Relaxed point defects in Hg2ZnSe3 (Cc)

Each is one defect in a periodic cell, named by the atoms that it adds and removes. Nearby atoms may have rearranged, and its site needn't be the most stable one. Unless it was free, the lattice is the bulk crystal's, which may come from another functional.

One interstitial Ga atom (GaHg24Se36Zn12), relaxed in r2SCAN+rVV10 with the lattice free:
73
Lattice="0.0442 -12.6521 0.016 8.7119 18.9396 6.8946 3.9617 18.9389 20.5674" pbc="T T T"
Zn 2.603 1.012 3.342
Hg 2.539 5.113 3.293
Hg 2.498 -3.148 3.514
Se 2.409 0.986 5.816
Se 6 7.189 5.89
Se 2.658 5.126 5.996
Se 2.463 -3.027 6.157
Se 6.361 3.362 6.248
Se 6.062 11.82 6.165
Hg 4.997 9.483 6.843
Hg 1.416 -5.372 6.878
Hg 4.763 1.363 6.879
Zn 4.93 5.242 6.867
Hg 8.433 7.106 6.916
Zn 8.415 11.717 6.869
Se 5.081 5.408 9.327
Se 8.77 11.67 9.3
Se 4.983 9.315 9.51
Se 5.245 13.719 9.503
Se 8.964 20.092 9.473
Se 8.695 15.648 9.585
Hg 3.828 11.614 10.238
Zn 3.866 7.289 10.304
Hg 7.506 9.525 10.273
Zn 7.579 13.59 10.294
Hg 7.542 17.975 10.288
Hg 3.994 3.217 10.368
Se 3.925 7.223 12.769
Se 7.621 13.459 12.758
Se 7.491 9.554 12.945
Se 4.103 11.454 12.915
Se 3.99 3.312 13.007
Se 7.731 17.91 12.961
Zn 6.412 11.572 13.748
Hg 6.524 15.667 13.675
Zn 2.836 5.308 13.802
Zn 10.052 17.97 13.752
Hg 9.895 22.059 13.824
Hg 3.1 0.993 13.857
Hg 6.372 7.322 13.896
Se 6.465 11.684 16.227
Se 10.069 18.07 16.232
Se 6.349 15.602 16.347
Se 10.231 26.258 16.444
Se 6.574 20.125 16.536
Se 10.142 21.925 16.452
Hg 4.963 9.608 16.824
Hg 8.914 15.819 17.015
Hg 5.281 17.884 17.147
Zn 5.228 13.59 17.178
Zn 8.931 19.993 17.293
Hg 8.895 24.103 17.286
Se 5.208 13.421 19.632
Se 8.729 15.881 19.706
Se 5.407 17.916 19.824
Se 9.204 19.819 19.788
Hg 6.067 21.988 19.968
Se 9.21 24.025 19.997
Hg 11.208 28.303 20.335
Hg 4.213 15.67 20.629
Zn 7.756 17.953 20.624
Hg 7.679 13.591 20.664
Ga 8.323 21.876 20.79
Se 11.155 28.26 23.008
Se 7.675 17.958 23.062
Se 11.516 24.383 23.142
Se 8.001 21.878 23.217
Se 7.823 26.294 23.269
Se 11.608 32.553 23.364
Zn 10.171 26.251 24.004
Hg 10.082 30.431 24.116
Hg 10.564 22.16 24.217
Se 12.453 28.544 26.213
